Relaxed structures from a DFT study of the I2 stacking fault on (0001) in a random wurtzite Al0.667Sc0.333N alloy

They can include metastable forms and reference structures, such as a clean host or a free molecule. Learned potentials proposed many of the starting structures, and made any amorphous part.

The alloy (Al48N72Sc24), relaxed in r2SCAN:
144
Lattice="9.8047 -5.6607 0 0 11.3215 0 0 1.8869 15.2321" pbc="T T T"
Sc 3.333 -1.855 0.008
Al 6.582 -1.903 0.139
Sc 1.553 0.952 0.074
Sc 3.315 3.748 0.136
Sc 1.541 6.573 0.081
Al 9.743 -1.935 0.191
Al 4.985 0.964 0.223
Al 8.111 1.002 0.229
Al 9.687 3.729 0.211
Al 5.053 6.586 0.213
Al 8.12 6.645 0.243
Al 6.561 3.796 0.332
N 6.529 -2.048 2.015
N 3.28 9.471 2.047
N 1.678 1.077 2.127
N 4.895 1.086 2.116
N 8.096 1.085 2.117
N 0.123 3.666 2.098
N 9.678 3.681 2.09
N 5.088 6.5 2.103
N 3.312 3.814 2.221
N 1.449 6.523 2.229
N 8.226 6.611 2.171
N 6.513 3.794 2.304
Sc 8.184 -0.951 2.57
Sc 3.31 7.503 2.59
Al 0.067 1.873 2.71
Al 3.28 1.944 2.728
Al 6.499 1.903 2.727
Al 1.645 4.653 2.692
Al 8.193 4.714 2.663
Al 6.579 7.512 2.703
Sc 1.581 10.397 2.683
Sc 4.941 -0.922 2.756
Al 9.687 1.9 2.759
Al 4.893 4.742 2.779
N 8.345 4.685 4.535
N 8.036 -0.921 4.615
N 6.466 1.717 4.646
N 0.152 1.798 4.592
N 3.278 1.867 4.638
N 1.716 4.629 4.561
N 6.462 7.643 4.591
N 3.382 7.672 4.649
N 9.66 1.939 4.703
N 4.766 4.84 4.739
N 1.675 10.375 4.761
N 4.869 -0.93 4.894
Sc 6.579 3.764 5.043
Sc 9.796 -1.908 5.207
Al 8.09 0.885 5.207
Al 3.214 3.719 5.217
Sc 1.689 6.59 5.151
Sc 8.197 6.603 5.214
Al 4.913 6.735 5.238
Al 6.524 -1.875 5.268
Al 1.684 0.928 5.273
Al 4.832 0.957 5.273
Al 3.249 9.443 5.294
Al 0.033 9.466 5.254
N 6.681 -1.935 7.144
N 8.171 0.773 7.092
N 3.074 3.664 7.122
N 6.683 3.871 7.094
N 4.971 6.809 7.147
N 0.031 9.571 7.149
N 1.576 0.961 7.204
N 4.719 1.068 7.158
N 3.117 9.364 7.172
N 9.782 -1.909 7.28
N 1.83 6.468 7.272
N 8.181 6.608 7.333
Sc 4.846 4.732 7.548
Sc 4.881 -0.942 7.68
Sc 6.538 1.896 7.72
Al 8.235 4.718 7.749
Sc 0.041 7.513 7.692
Al 1.643 10.421 7.731
Al 9.781 -3.748 7.823
Al 8.186 -0.986 7.795
Al 3.142 1.897 7.808
Al 1.587 4.629 7.812
Al 3.334 7.578 7.771
Al 6.586 7.623 7.787
N 9.725 -3.655 9.734
N 8.128 -0.89 9.726
N 4.854 4.54 9.664
N 8.221 4.494 9.651
N 1.476 4.615 9.747
N 3.453 7.654 9.694
N 6.544 7.743 9.697
N 1.817 10.45 9.666
N 4.938 -0.823 9.824
N 9.771 1.774 9.78
N 3.193 1.894 9.773
N 6.55 1.853 9.82
Sc 6.554 5.649 10.167
Al 8.132 -2.716 10.314
Al 4.891 2.735 10.287
Al 8.197 2.718 10.349
Sc 3.212 5.652 10.268
Al 4.973 8.644 10.329
Sc 0.037 11.305 10.266
Al 9.737 -0.05 10.35
Al 6.563 0.03 10.387
Al 3.322 0.052 10.385
Al 1.52 2.803 10.362
Sc 1.691 8.512 10.394
N 8.107 -2.667 12.226
N 4.928 2.665 12.176
N 6.584 5.668 12.217
N 6.602 0.04 12.333
N 9.778 -0.016 12.288
N 1.408 2.706 12.332
N 8.329 2.721 12.273
N 4.934 8.708 12.251
N 0.094 11.185 12.324
N 3.285 0.013 12.424
N 3.144 5.728 12.37
N 1.674 8.488 12.557
Sc 3.235 3.672 12.776
Al 6.552 -1.791 12.888
Al 9.687 -1.847 12.872
Al 1.58 0.858 12.91
Al 4.995 0.933 12.886
Al 8.219 0.93 12.934
Sc 6.582 3.715 12.88
Al 1.543 6.567 12.929
Sc 4.926 6.707 12.859
Sc 8.228 6.669 12.924
Al -0.001 9.394 12.931
Al 3.333 9.444 12.957
N 6.565 -1.866 14.806
N 9.593 -1.821 14.771
N 5.12 1.053 14.79
N 3.402 3.636 14.801
N 9.599 3.834 14.803
N 1.484 6.458 14.8
N 1.446 12.145 14.807
N 8.182 0.986 14.909
N 5.082 6.658 14.91
N 3.438 9.306 14.875
N 6.536 3.845 14.971
N 8.125 6.649 15.021

The alloy (Al48N72Sc24), relaxed in r2SCAN:
144
Lattice="9.8047 -5.6607 0 0 11.3215 0 1.6341 -0.9435 15.2168" pbc="T T T"
Sc 3.332 -1.854 0.007
Al 6.586 -1.904 0.147
Sc 1.555 0.95 0.075
Sc 3.319 3.737 0.13
Sc 1.537 6.571 0.092
Al 8.12 -4.675 0.249
Al 9.741 -1.932 0.197
Al 4.99 0.956 0.235
Al 8.11 1 0.248
Al 9.685 3.727 0.221
Al 5.054 6.586 0.218
Al 6.56 3.794 0.337
N 6.53 -2.046 2.017
N 3.276 -1.848 2.045
N 9.93 -1.992 2.1
N 1.682 1.074 2.128
N 4.898 1.077 2.132
N 8.095 1.081 2.141
N 9.674 3.676 2.1
N 5.093 6.5 2.104
N 8.225 -4.711 2.175
N 3.321 3.809 2.216
N 6.511 3.787 2.305
N 1.449 6.52 2.255
Sc 8.184 -0.959 2.584
Sc 3.315 7.506 2.584
Al 9.875 -3.785 2.701
Al 3.283 1.943 2.734
Al 6.495 1.904 2.748
Al 1.656 4.639 2.698
Al 8.184 4.71 2.666
Al 6.577 7.517 2.701
Sc 1.576 10.394 2.688
Sc 4.937 -0.936 2.768
Al 9.686 1.9 2.777
Al 4.9 4.741 2.78
N 8.323 4.685 4.536
N 9.96 -3.856 4.573
N 6.457 -3.663 4.581
N 8.031 -0.936 4.627
N 3.28 1.867 4.643
N 1.74 4.603 4.568
N 3.382 7.683 4.643
N 6.457 1.717 4.683
N 9.657 1.937 4.731
N 4.782 4.853 4.735
N 1.648 10.369 4.768
N 4.849 -0.952 4.911
Sc 6.575 3.772 5.086
Sc 1.706 6.575 5.112
Sc 8.194 -4.697 5.18
Sc 9.81 -1.913 5.214
Al 8.089 0.867 5.205
Al 3.253 3.722 5.242
Al 4.917 6.752 5.229
Al 6.514 -1.88 5.294
Al 1.674 0.928 5.257
Al 4.813 0.93 5.274
Al 9.804 3.815 5.273
Al 3.213 9.439 5.319
N 8.178 0.739 7.083
N 4.984 6.859 7.126
N 6.673 -1.927 7.181
N 1.557 0.963 7.166
N 4.689 1.005 7.153
N 3.165 3.663 7.158
N 6.694 3.869 7.159
N 9.753 3.922 7.175
N 1.863 6.449 7.214
N 3.032 9.361 7.214
N 8.183 -4.635 7.271
N 9.832 -1.911 7.285
Sc 6.514 1.838 7.643
Sc 9.867 1.821 7.597
Sc 4.91 4.817 7.623
Sc 4.833 -0.991 7.702
Al 1.536 -0.871 7.749
Al 6.598 -3.696 7.819
Al 9.796 -3.749 7.825
Al 8.218 -1.018 7.793
Al 3.124 1.863 7.774
Al 1.655 4.629 7.803
Al 8.202 4.849 7.79
Al 3.332 7.558 7.762
N 9.769 -3.72 9.741
N 8.183 -0.984 9.721
N 1.534 -0.801 9.682
N 6.5 1.708 9.736
N 9.849 1.687 9.679
N 3.087 1.805 9.714
N 1.598 4.599 9.717
N 5.054 4.822 9.738
N 8.177 4.915 9.703
N 3.473 7.611 9.685
N 6.57 -3.655 9.763
N 4.836 -0.934 9.864
Sc 8.19 2.838 10.205
Sc 1.685 8.497 10.242
Al 9.764 -5.539 10.313
Al 6.553 -0.108 10.3
Al 9.83 -0.12 10.304
Al 3.143 -0.015 10.34
Al 1.561 2.795 10.341
Sc 4.834 2.814 10.283
Al 6.598 5.818 10.316
Al 4.966 -2.784 10.406
Al 8.199 -2.797 10.353
Sc 3.296 5.68 10.402
N 9.746 -5.494 12.223
N 6.614 -0.174 12.185
N 9.971 -0.118 12.235
N 8.225 2.855 12.247
N 6.569 5.89 12.238
N 8.237 -2.789 12.302
N 3.034 -0.12 12.319
N 1.612 2.823 12.278
N 1.735 8.355 12.303
N 4.932 -2.821 12.434
N 4.776 2.877 12.386
N 3.306 5.653 12.563
Sc 4.888 0.816 12.756
Al 8.189 -4.618 12.873
Al 6.645 -1.901 12.888
Al 9.855 -1.898 12.916
Sc 8.242 0.893 12.883
Al 1.52 0.99 12.864
Al 3.18 3.733 12.931
Sc 9.877 3.848 12.926
Sc 6.556 3.883 12.853
Al 1.631 6.565 12.917
Al 3.216 9.351 12.897
Al 4.967 6.609 12.956
N 8.199 -4.694 14.792
N 11.227 -4.648 14.763
N 6.759 -1.783 14.787
N 5.042 0.79 14.784
N 11.226 1.002 14.791
N 3.119 3.628 14.8
N 3.075 9.313 14.794
N 9.816 -1.842 14.894
N 6.715 3.829 14.9
N 5.069 6.471 14.875
N 8.173 1.01 14.972
N 9.76 3.82 15.019

The alloy (Al48N72Sc24), relaxed in r2SCAN:
144
Lattice="9.8047 -5.6607 0 0 11.3215 0 -1.6341 -0.9435 15.2219" pbc="T T T"
Sc 3.337 -1.848 0.001
Al 6.588 -1.899 0.143
Sc 1.554 0.954 0.083
Sc 3.318 3.744 0.142
Sc 1.538 6.57 0.092
Al 8.121 -4.673 0.247
Al 9.742 -1.934 0.19
Al 4.993 0.962 0.241
Al 8.11 0.997 0.241
Al 9.683 3.729 0.211
Al 5.053 6.589 0.21
Al 6.557 3.794 0.335
N 6.537 -2.044 2.016
N 3.279 -1.845 2.035
N 1.68 1.076 2.135
N 4.903 1.078 2.14
N 8.097 1.077 2.133
N 0.128 3.665 2.09
N 5.09 6.501 2.095
N -0.135 9.34 2.091
N 8.227 -4.709 2.178
N 3.317 3.809 2.227
N 6.507 3.786 2.303
N 1.448 6.516 2.253
Sc 8.196 -0.96 2.59
Sc 3.313 7.509 2.573
Al 6.574 -3.806 2.694
Sc 1.576 -0.93 2.678
Al 0.072 1.88 2.712
Al 3.283 1.94 2.737
Al 1.648 4.636 2.704
Al 8.18 4.709 2.665
Sc 4.939 -0.939 2.763
Al 6.506 1.902 2.751
Al 4.899 4.746 2.78
Al -0.121 7.565 2.767
N 8.311 4.682 4.534
N 6.447 -3.669 4.573
N 8.064 -0.937 4.637
N 0.157 1.811 4.591
N 3.282 1.858 4.647
N 1.726 4.599 4.576
N 3.369 7.694 4.624
N 6.485 1.713 4.688
N 4.772 4.864 4.734
N -0.145 7.613 4.713
N 1.645 -0.951 4.756
N 4.86 -0.96 4.905
Sc 6.561 3.775 5.091
Sc 1.693 6.586 5.097
Sc 8.184 -4.702 5.168
Al 8.127 0.869 5.22
Al 3.249 3.719 5.228
Al 4.894 6.77 5.231
Al 3.207 -1.879 5.313
Al 6.535 -1.888 5.271
Al 1.671 0.913 5.268
Al 4.834 0.927 5.253
Sc 0.019 3.74 5.274
Al -0.004 9.484 5.268
N 6.713 -1.948 7.144
N 8.253 0.735 7.111
N 4.731 0.997 7.119
N 3.162 3.648 7.138
N 4.932 6.896 7.132
N 3.03 -1.945 7.207
N 1.56 0.931 7.194
N 6.649 3.867 7.167
N 1.85 6.477 7.188
N -0.064 9.605 7.168
N 8.153 -4.666 7.255
N 0.074 3.722 7.379
Sc 4.871 -1.006 7.637
Sc 6.555 1.823 7.626
Sc 4.864 4.848 7.611
Al 3.162 1.833 7.724
Sc 0.108 7.546 7.65
Al 6.575 -3.71 7.798
Al 8.229 -1.04 7.809
Al 1.539 -0.908 7.798
Al -0.038 1.845 7.835
Al 1.707 4.677 7.799
Al 8.164 4.823 7.791
Al 3.277 7.596 7.809
N 3.217 1.707 9.644
N 6.499 -3.711 9.722
N 8.123 -1.056 9.72
N 6.574 1.682 9.705
N 1.821 4.803 9.716
N 8.087 4.846 9.711
N 4.904 4.921 9.716
N 4.911 -0.984 9.765
N 1.565 -0.933 9.77
N -0.159 1.784 9.758
N 0.194 7.605 9.751
N 3.306 7.662 9.755
Sc 4.899 2.832 10.182
Al 8.103 -2.871 10.34
Al 3.27 -0.095 10.265
Al 6.554 -0.125 10.322
Sc 1.58 2.806 10.278
Sc 8.207 2.825 10.286
Al 3.329 5.82 10.321
Al 6.499 5.785 10.303
Al 4.929 -2.796 10.357
Al -0.112 -0.028 10.355
Sc 0.047 5.655 10.398
Al 1.704 8.55 10.39
N 3.309 -0.158 12.159
N 4.931 2.845 12.23
N 6.476 5.832 12.219
N 3.292 5.898 12.241
N 4.964 -2.787 12.307
N 8.148 -2.839 12.277
N -0.224 -0.125 12.325
N 6.698 -0.117 12.253
N 8.253 2.703 12.343
N 1.51 2.886 12.378
N 1.662 8.518 12.428
N 0.036 5.654 12.557
Sc 1.609 0.832 12.777
Al 8.057 -4.674 12.862
Al 3.371 -1.887 12.88
Al 6.585 -1.9 12.919
Sc 4.958 0.888 12.876
Al 8.165 0.902 12.926
Al -0.089 3.733 12.931
Sc 6.58 3.848 12.925
Sc 3.28 3.891 12.855
Al 4.917 6.708 12.874
Al -0.056 9.354 12.91
Al 1.692 6.621 12.952
N 7.96 -4.65 14.761
N 3.496 -1.772 14.783
N 1.775 0.798 14.803
N 7.963 0.999 14.801
N -0.147 3.627 14.799
N 4.931 6.63 14.795
N -0.189 9.318 14.807
N 6.55 -1.844 14.894
N 3.445 3.83 14.903
N 1.798 6.477 14.872
N 4.905 1.012 14.969
N 6.486 3.822 15.018

The alloy (Al48N72Sc24), relaxed in r2SCAN:
144
Lattice="9.8047 -5.6607 0 0 11.3215 0 1.6341 0.9435 15.2282" pbc="T T T"
Sc 3.306 -1.88 0.04
Sc 1.573 0.958 0.118
Al 6.569 -1.903 0.15
Al 9.77 -1.916 0.174
Al 4.987 0.967 0.233
Al 8.126 1.016 0.236
Al 9.691 3.741 0.218
Sc 3.324 3.77 0.206
Sc 1.527 6.576 0.21
Al 5.027 6.579 0.195
Al 6.561 3.803 0.331
Al 8.127 6.647 0.25
N 6.528 -2.051 2.019
N 9.954 -1.986 2.095
N 4.905 1.088 2.137
N 8.108 1.093 2.137
N 9.675 3.684 2.112
N 5.079 6.494 2.098
N 3.261 9.454 2.065
N 1.692 1.071 2.16
N 8.23 6.611 2.19
N 3.323 3.823 2.28
N 6.516 3.798 2.305
N 1.447 6.523 2.334
Sc 8.191 -0.955 2.555
Sc 3.322 7.497 2.639
Al 9.88 -3.78 2.711
Sc 4.94 -0.93 2.744
Al 6.506 1.919 2.744
Al 8.181 4.71 2.69
Al 6.572 7.509 2.693
Sc 1.571 10.393 2.715
Al 3.294 1.945 2.756
Al 9.675 1.916 2.814
Al 1.655 4.641 2.757
Al 4.919 4.742 2.817
N 9.971 -3.858 4.586
N 8.033 -0.937 4.602
N 1.733 4.614 4.627
N 8.32 4.677 4.578
N 6.45 7.641 4.574
N 6.471 1.733 4.672
N 3.292 1.868 4.662
N 3.372 7.667 4.676
N 9.643 1.952 4.769
N 4.801 4.84 4.784
N 1.656 10.372 4.785
N 4.868 -0.955 4.869
Sc 9.79 -1.918 5.227
Al 8.075 0.855 5.214
Sc 6.589 3.757 5.177
Sc 1.68 6.591 5.17
Sc 8.197 6.631 5.185
Al 6.522 -1.893 5.267
Al 1.692 0.931 5.278
Al 4.842 0.925 5.258
Al 3.247 3.713 5.268
Al 9.824 3.83 5.314
Al 4.915 6.753 5.253
Al 3.238 9.444 5.304
N 6.687 -1.974 7.146
N 8.146 0.695 7.087
N 4.734 0.986 7.119
N 4.948 6.873 7.14
N 1.611 0.959 7.192
N 3.126 3.662 7.194
N 9.805 3.954 7.232
N 3.086 9.367 7.169
N 9.802 -1.942 7.289
N 6.688 3.856 7.298
N 1.788 6.485 7.296
N 8.201 6.685 7.276
Sc 9.768 1.852 7.626
Sc 4.848 4.843 7.604
Sc 4.882 -1.015 7.677
Sc 6.515 1.797 7.721
Al 9.84 -3.775 7.834
Al 8.192 -1.058 7.809
Al 3.207 1.842 7.778
Al 1.588 4.632 7.785
Al 8.233 4.866 7.796
Al 3.29 7.597 7.782
Al 6.589 7.594 7.817
Al 1.65 10.444 7.763
N 9.876 -3.77 9.743
N 8.135 -1.045 9.729
N 3.345 1.739 9.682
N 9.595 1.813 9.679
N 1.468 4.625 9.661
N 4.852 4.93 9.665
N 8.219 4.949 9.674
N 6.547 7.59 9.738
N 3.355 7.675 9.671
N 1.821 10.472 9.675
N 4.947 -1.025 9.784
N 6.497 1.671 9.783
Sc 6.555 3.804 10.104
Sc 3.225 3.762 10.225
Sc 9.86 3.828 10.187
Sc 1.601 6.601 10.22
Al 9.751 -1.925 10.318
Al 4.906 0.786 10.326
Al 8.113 0.792 10.318
Al 1.717 0.962 10.298
Al 4.884 6.724 10.284
Al 8.209 6.732 10.27
Al 3.328 9.459 10.322
Al 6.533 -1.917 10.353
N 8.184 0.749 12.236
N 1.796 1.062 12.225
N 6.569 3.786 12.183
N 4.726 6.68 12.219
N 8.219 6.802 12.174
N 6.522 -1.929 12.306
N 9.783 -1.857 12.262
N 4.914 0.708 12.272
N 9.938 3.778 12.262
N 3.137 3.857 12.32
N 3.261 9.401 12.286
N 1.571 6.624 12.359
Al 3.246 -0.065 12.836
Sc 4.889 2.754 12.779
Sc 6.542 5.755 12.797
Al 8.181 -2.764 12.869
Al 6.581 -0.074 12.853
Al 9.806 -0.025 12.906
Sc 8.225 2.773 12.864
Al 1.574 2.9 12.851
Al 3.174 5.689 12.858
Sc 9.862 5.75 12.897
Al 1.641 8.486 12.881
Al 4.884 8.468 12.857
N 8.193 -2.811 14.8
N 11.248 -2.763 14.774
N 6.716 0.092 14.792
N 5.039 2.728 14.829
N 11.277 2.892 14.793
N 3.154 5.569 14.775
N 5.019 8.34 14.823
N 3.078 11.213 14.765
N 9.806 0.042 14.912
N 6.707 5.705 14.883
N 8.182 2.901 14.975
N 9.762 5.711 15.022

The alloy (Al48N72Sc24), relaxed in r2SCAN:
144
Lattice="9.8047 -5.6607 0 0 11.3215 0 -1.6341 0.9435 15.2237" pbc="T T T"
Sc 3.302 -1.888 0.052
Al 6.562 -1.903 0.15
Sc 1.573 0.97 0.13
Al 8.134 -4.675 0.241
Al 9.759 -1.915 0.175
Al 4.969 0.974 0.224
Al 8.113 1.009 0.245
Al 9.689 3.732 0.216
Sc 3.315 3.78 0.196
Sc 1.523 6.563 0.202
Al 5.042 6.571 0.214
Al 6.563 3.799 0.338
N 6.526 -2.051 2.019
N 3.263 -1.87 2.074
N 4.892 1.093 2.131
N 8.1 1.086 2.142
N 0.148 3.677 2.097
N 5.09 6.49 2.113
N -0.132 9.335 2.106
N 8.236 -4.709 2.181
N 1.693 1.077 2.169
N 3.319 3.828 2.277
N 6.514 3.796 2.309
N 1.444 6.514 2.325
Sc 8.19 -0.958 2.562
Sc 3.321 7.489 2.63
Sc 4.938 -0.926 2.743
Al 0.075 1.884 2.714
Al 6.498 1.917 2.741
Al 8.182 4.71 2.679
Al 6.579 7.51 2.697
Sc 1.569 10.392 2.703
Al 3.29 1.952 2.764
Al 1.653 4.64 2.768
Al 4.917 4.74 2.822
Al -0.13 7.568 2.808
N 6.458 -3.677 4.578
N 8.037 -0.935 4.606
N 0.166 1.808 4.59
N 1.735 4.614 4.645
N 8.323 4.681 4.56
N 6.464 1.731 4.667
N 3.288 1.872 4.672
N 3.372 7.659 4.673
N 1.658 -0.952 4.771
N 4.799 4.839 4.797
N -0.159 7.609 4.757
N 4.867 -0.955 4.868
Sc 8.202 -4.695 5.186
Al 8.074 0.862 5.207
Sc -0.017 3.744 5.241
Sc 6.596 3.759 5.161
Sc 1.681 6.594 5.184
Al 6.523 -1.888 5.267
Al 1.687 0.923 5.275
Al 4.838 0.924 5.26
Al 3.25 3.712 5.291
Al 4.921 6.758 5.253
Al 3.238 9.439 5.297
Al 0.017 9.488 5.29
N 6.693 -1.958 7.145
N 8.14 0.719 7.077
N 4.726 0.985 7.121
N 4.969 6.886 7.144
N 1.597 0.938 7.191
N 3.137 3.655 7.236
N 3.084 9.358 7.163
N -0.011 9.612 7.191
N 8.217 -4.637 7.274
N -0.006 3.726 7.309
N 6.706 3.867 7.273
N 1.786 6.491 7.324
Sc 4.882 4.855 7.597
Sc -0.048 7.535 7.626
Sc 4.876 -1.016 7.675
Sc 6.504 1.819 7.711
Al 6.624 -3.711 7.812
Al 8.185 -1.023 7.807
Al 1.627 -0.914 7.754
Al 3.185 1.808 7.781
Al 0.039 1.883 7.843
Al 1.589 4.634 7.796
Al 8.248 4.864 7.8
Al 3.306 7.595 7.792
N 6.623 -3.693 9.728
N 8.121 -0.971 9.722
N 1.777 -0.941 9.657
N 3.281 1.674 9.688
N 1.482 4.619 9.678
N 8.246 4.949 9.682
N 4.907 4.953 9.658
N -0.239 7.499 9.678
N 3.39 7.655 9.685
N 4.927 -1.017 9.781
N 6.454 1.713 9.767
N 0.085 1.895 9.759
Sc 3.277 3.728 10.123
Sc 6.581 3.818 10.155
Sc 1.584 6.611 10.172
Al 8.249 -4.596 10.306
Al 3.32 -1.88 10.328
Al 6.538 -1.872 10.338
Al 1.673 0.847 10.294
Al 4.882 0.801 10.321
Al 8.066 0.867 10.341
Al -0.084 3.766 10.282
Al 4.98 6.761 10.257
Sc 0.022 9.462 10.299
N 8.343 -4.584 12.24
N 1.652 0.71 12.236
N 4.9 0.763 12.245
N 3.302 3.767 12.191
N 6.68 3.772 12.239
N -0.156 3.866 12.206
N 4.969 6.803 12.165
N 6.521 -1.847 12.273
N 8.095 0.944 12.284
N 1.466 6.65 12.3
N 3.246 9.392 12.298
N 0.013 9.388 12.429
Sc 1.588 2.765 12.735
Al 8.117 -2.747 12.841
Al -0.113 5.67 12.829
Sc 3.299 5.74 12.81
Al 4.918 -2.762 12.859
Al 3.306 -0.072 12.85
Al 6.526 -0.021 12.899
Sc 4.965 2.775 12.873
Al 8.169 2.804 12.882
Sc 6.609 5.745 12.885
Al 1.635 8.445 12.911
Al -0.014 11.272 12.865
N -0.137 5.554 14.745
N 4.927 -2.812 14.794
N 7.987 -2.756 14.762
N 3.434 0.092 14.79
N 1.756 2.742 14.794
N 7.993 2.872 14.792
N -0.19 11.231 14.793
N 6.53 0.044 14.902
N 3.447 5.701 14.891
N 1.767 8.328 14.874
N 4.907 2.899 14.98
N 6.496 5.706 15.013

The alloy (Al48N72Sc24), relaxed in r2SCAN:
144
Lattice="9.8047 -5.6607 0 0 11.3215 0 0 -1.8869 15.2358" pbc="T T T"
Sc 3.331 -1.882 0.064
Al 6.57 -1.891 0.143
Sc 1.569 0.959 0.112
Al 8.133 -4.671 0.237
Al 9.753 -1.905 0.176
Al 4.973 0.981 0.219
Al 8.112 1.02 0.226
Al 9.702 3.731 0.219
Sc 3.301 3.781 0.197
Sc 1.524 6.582 0.181
Al 5.043 6.579 0.21
Al 6.565 3.8 0.347
N 6.529 -2.042 2.013
N 3.279 -1.864 2.087
N 4.899 1.093 2.127
N 8.101 1.094 2.13
N 0.142 3.682 2.095
N 9.681 3.676 2.108
N 5.089 6.497 2.108
N 8.234 -4.709 2.179
N 1.692 1.077 2.153
N 3.315 3.825 2.27
N 6.518 3.795 2.313
N 1.444 6.522 2.305
Sc 8.188 -0.949 2.564
Sc 3.322 7.493 2.632
Al 6.578 -3.805 2.69
Sc 1.577 -0.928 2.705
Al 0.076 1.885 2.703
Al 6.502 1.917 2.746
Al 8.188 4.709 2.679
Sc 4.948 -0.921 2.76
Al 3.29 1.948 2.755
Al 9.677 1.91 2.806
Al 1.649 4.648 2.751
Al 4.915 4.742 2.807
N 6.452 -3.675 4.572
N 8.031 -0.934 4.61
N 0.168 1.805 4.578
N 1.731 4.619 4.62
N 8.327 4.676 4.563
N 6.469 1.731 4.677
N 3.289 1.867 4.663
N 3.371 7.663 4.673
N 1.662 -0.952 4.779
N 9.649 1.947 4.758
N 4.794 4.838 4.769
N 4.868 -0.952 4.889
Sc 8.198 -4.694 5.17
Sc 9.791 -1.918 5.223
Al 8.081 0.861 5.218
Sc 6.587 3.767 5.153
Sc 1.683 6.589 5.178
Al 4.918 6.746 5.243
Al 3.238 -1.884 5.308
Al 6.523 -1.893 5.277
Al 1.685 0.926 5.275
Al 4.837 0.93 5.271
Al 3.245 3.716 5.263
Al 0.022 9.487 5.301
N 8.158 0.711 7.092
N 4.725 0.996 7.136
N 4.959 6.854 7.128
N 3.089 -1.967 7.181
N 6.686 -1.976 7.158
N 1.589 0.95 7.19
N 3.12 3.659 7.186
N 0.003 9.611 7.213
N 8.196 -4.648 7.253
N 9.797 -1.942 7.286
N 6.688 3.876 7.263
N 1.799 6.476 7.304
Sc 9.792 1.863 7.635
Sc 4.848 4.83 7.614
Sc 4.882 -1.009 7.676
Sc 6.522 1.828 7.694
Al 6.594 -3.744 7.807
Al 8.192 -1.046 7.805
Al 1.645 -0.89 7.765
Al 3.175 1.841 7.771
Al 0.004 1.882 7.826
Al 1.586 4.623 7.79
Al 8.238 4.859 7.787
Al 3.313 7.575 7.783
N 6.558 -3.756 9.725
N 8.132 -1.01 9.723
N 1.825 -0.871 9.685
N 3.268 1.726 9.671
N 6.519 1.724 9.748
N 9.66 1.838 9.687
N 0.001 1.89 9.734
N 1.459 4.605 9.669
N 4.841 4.898 9.684
N 8.236 4.934 9.666
N 3.408 7.626 9.674
N 4.949 -0.999 9.797
Sc 3.208 3.733 10.248
Sc 6.566 3.837 10.159
Sc 1.642 6.579 10.226
Sc 0.069 9.504 10.247
Al 8.178 -4.627 10.321
Al 3.348 -1.916 10.297
Al 6.547 -1.935 10.316
Al 9.724 -1.93 10.316
Al 8.143 0.849 10.281
Al 4.896 0.86 10.252
Al 1.616 0.957 10.283
Al 4.938 6.681 10.327
N 3.293 -2.107 12.245
N 6.557 -2.048 12.234
N 8.286 0.895 12.181
N 1.48 1.041 12.206
N 4.897 0.958 12.154
N 6.609 3.947 12.246
N 8.152 -4.662 12.263
N 9.733 -1.878 12.266
N 3.098 3.817 12.349
N 4.899 6.582 12.294
N 1.645 6.553 12.385
N 0.182 9.556 12.354
Sc 3.216 -0.059 12.745
Al 4.955 -2.883 12.848
Al 1.511 2.843 12.843
Al 9.746 -5.569 12.857
Al 8.169 -2.835 12.899
Sc 6.562 -0.043 12.859
Al 9.795 -0.024 12.856
Sc 4.924 2.901 12.857
Sc 8.247 2.87 12.914
Al 3.274 5.631 12.904
Al 6.558 5.733 12.871
Al 1.645 8.421 12.884
N 9.618 -5.572 14.778
N 5.085 -2.723 14.785
N 3.389 -0.084 14.804
N 9.621 0.057 14.771
N 1.486 2.736 14.755
N 6.563 5.691 14.806
N 1.474 8.374 14.818
N 8.167 -2.774 14.9
N 5.075 2.867 14.93
N 3.408 5.513 14.87
N 6.538 0.082 14.972
N 8.137 2.871 15.034
